Relaxed surfaces of AuTlO2 (Cmcm)

Miller indices refer to the conventional cell with roughly a = 4.3 Å, b = 12.0 Å, c = 6.1 Å. A slab's termination, or an adsorbate's site, needn't be the most stable one. Unless it was free, the lattice is the bulk crystal's, which may come from another functional.

A (130) slab (8 Au, 16 O and 8 Tl atoms), relaxed in r2SCAN with the first 12 atoms held:
32
Lattice="6.0431 0 0 0 8.7273 0 0 0 24.9002" pbc="T T F"
Tl 1.511 2.764 10.644
Au 4.532 6.029 10.972
Au 1.511 6.092 11.029
Tl 4.532 0.629 11.357
O 3.062 7.041 11.902
O 6.003 7.041 11.902
O 0.04 2.414 12.998
O 2.981 2.414 12.998
Tl 1.511 0.097 13.544
Au 1.511 3.425 13.929
Au 4.532 3.362 13.871
Tl 4.532 6.69 14.256
Tl 1.511 5.715 7.686
O 0.057 7.728 7.664
O 2.964 7.728 7.664
Au 4.532 0.111 8.246
Au 1.511 0.219 8.276
Tl 4.532 3.515 8.338
O 3.081 1.358 8.883
O 5.984 1.358 8.883
O 0.032 5.076 10.094
O 2.989 5.076 10.094
O 3.054 4.379 14.806
O 6.011 4.379 14.806
O 0.06 8.096 16.018
O 2.962 8.096 16.018
Au 4.532 0.508 16.624
Tl 1.511 5.939 16.562
Au 1.511 0.616 16.654
O 3.079 1.726 17.237
O 5.986 1.726 17.237
Tl 4.532 3.739 17.214
